Relaxed surfaces of MgN2B2 (R-3m)

Miller indices refer to the conventional cell with roughly a = 2.6 Å, c = 16.7 Å. A slab's termination, or an adsorbate's site, needn't be the most stable one. Unless it was free, the lattice is the bulk crystal's, which may come from another functional.

A (10-17) slab (28 B, 14 Mg and 28 N atoms), relaxed in r2SCAN:
70
Lattice="5.3136 0 0 -1.3284 7.9786 0 0 0 26.2344" pbc="T T F"
Mg 3.837 7.207 6.441
Mg 1.331 1.41 7.309
B 1.334 5.385 7.821
B 4.007 3.636 7.852
B 1.327 3.693 7.918
B 4.001 5.308 7.937
N -0.01 6.107 7.94
N 2.682 6.081 7.888
N 0.014 2.912 8.039
N 2.666 2.906 8.007
Mg 4.005 1.258 8.562
B 0.005 7.28 8.902
B 2.658 6.917 9.228
N 1.308 7.833 9.329
N -1.296 7.819 9.358
Mg 0.03 3.02 10.29
Mg 2.64 3.08 10.269
N 1.297 4.771 10.265
N 4.01 4.779 10.256
B 2.653 5.697 10.447
B -0.004 5.423 10.607
B 0.032 0.563 10.807
B 2.632 0.572 10.797
N 3.984 1.515 10.892
N 1.335 1.501 10.993
N -0.001 6.326 11.812
N 2.658 6.302 11.901
B 1.347 7.277 12.011
B 3.968 7.282 12.018
Mg 1.355 4.54 12.302
Mg 3.96 4.546 12.317
B 1.329 2.046 12.528
B 3.987 2.062 12.494
N -0.006 3.011 12.679
N 2.664 3.002 12.681
N 1.321 7.835 13.553
N 3.991 7.826 13.555
B 1.326 0.797 13.741
B 3.984 0.813 13.707
Mg 0.025 6.291 13.917
Mg 2.63 6.298 13.932
B 0.017 3.555 14.216
B 2.639 3.56 14.224
N 1.327 4.535 14.333
N 3.987 4.511 14.422
N 3.979 1.358 15.242
N 1.329 1.344 15.342
B -0.032 2.296 15.428
B 2.681 2.287 15.438
B 3.989 5.415 15.628
B 1.332 5.14 15.788
Mg 3.955 7.818 15.945
N -0.025 6.059 15.979
N 2.688 6.066 15.97
Mg 1.346 7.758 15.965
N -0.033 3.019 16.877
N 2.677 3.004 16.905
B 1.327 3.921 17.006
B 3.98 3.557 17.332
Mg 1.309 1.601 17.672
N 1.319 7.932 18.227
N 3.971 7.925 18.195
N 3.995 4.73 18.294
N 1.303 4.756 18.346
B -0.016 5.529 18.298
B 2.659 7.144 18.317
B 2.652 5.453 18.414
B -0.021 7.201 18.382
Mg 3.982 1.449 18.926
Mg 0.149 3.631 19.793
